Relaxed structures: Pbcm PbO(100) on Pnma GeSe(100)

2 cells of PbO(100) on 3 of GeSe(100), with [001] along [001]; the film is strained by +3.2% and −3.2% in the plane and +0.5% along its normal. The learned potential PET-MAD placed the film on the substrate, for up to three pairs of terminations. DFT then relaxed up to 6 Å on each side of the interface, with the rest of the substrate held and the rest of the film rigid, and the same atoms of each slab alone.

The interface (30 Ge, 32 O, 32 Pb and 30 Se atoms), relaxed in r2SCAN+rVV10:
124
Lattice="0 4.5711 0 -11.3563 0 0 0 0 64" pbc="T T F"
Ge -8.523 2.819 7.641
Ge -4.737 2.819 7.641
Ge -0.952 2.819 7.641
Se -10.413 4.536 7.853
Se -6.628 4.536 7.853
Se -2.842 4.536 7.853
Se -8.519 2.262 10.114
Se -4.734 2.262 10.114
Se -0.948 2.262 10.114
Ge -10.412 0.552 10.329
Ge -6.627 0.552 10.329
Ge -2.841 0.552 10.329
Ge -8.517 4.04 13.157
Ge -4.732 4.04 13.157
Ge -0.946 4.04 13.157
Se -10.41 2.337 13.425
Se -6.625 2.337 13.425
Se -2.839 2.337 13.425
Se -8.517 0.052 15.653
Se -4.732 0.052 15.653
Se -0.946 0.052 15.653
Ge -10.41 1.754 15.921
Ge -6.625 1.754 15.921
Ge -2.839 1.754 15.921
Ge -8.517 2.817 18.609
Ge -4.732 2.817 18.609
Ge -0.946 2.817 18.609
Se -10.41 4.519 18.877
Se -6.625 4.519 18.877
Se -2.839 4.519 18.877
Se -8.517 2.234 21.105
Se -4.732 2.234 21.105
Se -0.946 2.234 21.105
Ge -10.41 0.531 21.373
Ge -6.625 0.531 21.373
Ge -2.839 0.531 21.373
Ge -8.517 4.04 24.061
Ge -4.732 4.04 24.061
Ge -0.946 4.04 24.061
Se -10.41 2.337 24.329
Se -6.625 2.337 24.329
Se -2.839 2.337 24.329
Se -8.517 0.052 26.558
Se -4.732 0.052 26.558
Se -0.946 0.052 26.558
Ge -10.41 1.754 26.825
Ge -6.625 1.754 26.825
Ge -2.839 1.754 26.825
Ge -8.495 2.823 29.6
Ge -0.93 2.797 29.642
Ge -4.709 2.798 29.661
Se -6.593 4.524 29.842
Se -2.819 4.512 29.842
Se -10.4 4.522 29.851
Se -0.927 2.222 32.144
Se -8.498 2.269 32.086
Se -4.71 2.222 32.169
Ge -10.371 0.53 32.322
Ge -6.631 0.522 32.324
Ge -2.812 0.488 32.338
Pb -8.664 1.369 35.688
Pb -2.991 1.398 35.683
Pb -5.679 3.662 35.667
Pb -0.003 3.666 35.659
O -10.859 1.38 36.269
O -5.178 1.383 36.278
O -9.172 3.657 36.286
O -3.488 3.674 36.28
O -8.019 1.377 37.821
O -2.341 1.386 37.809
O -6.337 3.664 37.805
O -0.659 3.669 37.801
Pb -5.829 1.378 38.414
Pb -0.149 1.383 38.405
Pb -8.522 3.661 38.423
Pb -2.84 3.674 38.418
Pb -8.801 1.389 41.646
Pb -3.123 1.389 41.646
Pb -5.815 3.659 41.646
Pb -0.137 3.659 41.646
O -10.991 1.376 42.255
O -5.312 1.376 42.255
O -9.302 3.669 42.251
O -3.624 3.669 42.251
O -8.157 1.377 43.792
O -2.479 1.377 43.792
O -6.463 3.668 43.792
O -0.785 3.668 43.792
Pb -5.963 1.383 44.4
Pb -0.285 1.383 44.4
Pb -8.655 3.661 44.396
Pb -2.977 3.661 44.396
Pb -8.801 1.389 47.593
Pb -3.123 1.389 47.593
Pb -5.815 3.659 47.593
Pb -0.137 3.659 47.593
O -10.991 1.376 48.202
O -5.312 1.376 48.202
O -9.302 3.669 48.198
O -3.624 3.669 48.198
O -8.157 1.377 49.739
O -2.479 1.377 49.739
O -6.463 3.668 49.739
O -0.785 3.668 49.739
Pb -5.963 1.383 50.347
Pb -0.285 1.383 50.347
Pb -8.655 3.661 50.343
Pb -2.977 3.661 50.343
Pb -8.767 1.383 53.586
Pb -3.089 1.383 53.586
Pb -5.784 3.668 53.586
Pb -0.106 3.668 53.586
O -10.953 1.384 54.193
O -5.275 1.384 54.193
O -9.275 3.671 54.189
O -3.597 3.671 54.189
O -8.121 1.385 55.723
O -2.443 1.385 55.723
O -6.43 3.669 55.724
O -0.752 3.669 55.724
Pb -5.928 1.381 56.328
Pb -0.25 1.381 56.328
Pb -8.623 3.667 56.326
Pb -2.945 3.667 56.326

The strained slab of Pbcm PbO(100) alone (32 O and 32 Pb atoms), relaxed in r2SCAN+rVV10:
64
Lattice="0 4.5711 0 -11.3563 0 0 0 0 34.56" pbc="T T F"
Pb -11.308 3.668 6.949
Pb -5.63 3.668 6.948
Pb -8.627 1.383 6.95
Pb -2.949 1.384 6.95
O -10.813 1.383 7.564
O -5.136 1.383 7.564
O -9.122 3.669 7.562
O -3.444 3.669 7.561
O -7.974 1.384 9.077
O -2.295 1.384 9.077
O -6.286 3.669 9.073
O -0.608 3.669 9.073
Pb -5.79 1.383 9.689
Pb -0.111 1.383 9.689
Pb -8.475 3.669 9.691
Pb -2.796 3.67 9.691
Pb -8.842 1.388 12.933
Pb -3.164 1.388 12.933
Pb -5.856 3.659 12.933
Pb -0.178 3.659 12.933
O -11.032 1.375 13.543
O -5.354 1.375 13.543
O -9.343 3.668 13.539
O -3.665 3.668 13.539
O -8.198 1.376 15.079
O -2.52 1.376 15.079
O -6.505 3.667 15.08
O -0.826 3.667 15.08
Pb -6.004 1.383 15.687
Pb -0.326 1.383 15.687
Pb -8.697 3.66 15.683
Pb -3.018 3.66 15.683
Pb -8.842 1.388 18.88
Pb -3.164 1.388 18.88
Pb -5.856 3.659 18.88
Pb -0.178 3.659 18.88
O -11.032 1.375 19.49
O -5.354 1.375 19.49
O -9.343 3.668 19.486
O -3.665 3.668 19.486
O -8.198 1.376 21.026
O -2.52 1.376 21.026
O -6.505 3.667 21.027
O -0.826 3.667 21.027
Pb -6.004 1.383 21.634
Pb -0.326 1.383 21.634
Pb -8.697 3.66 21.63
Pb -3.018 3.66 21.63
Pb -8.809 1.382 24.874
Pb -3.13 1.382 24.874
Pb -5.825 3.667 24.873
Pb -0.147 3.667 24.873
O -10.995 1.383 25.48
O -5.316 1.383 25.48
O -9.317 3.67 25.476
O -3.638 3.67 25.476
O -8.162 1.384 27.011
O -2.484 1.384 27.011
O -6.471 3.668 27.012
O -0.793 3.668 27.012
Pb -5.969 1.38 27.615
Pb -0.291 1.38 27.615
Pb -8.665 3.667 27.613
Pb -2.986 3.667 27.613
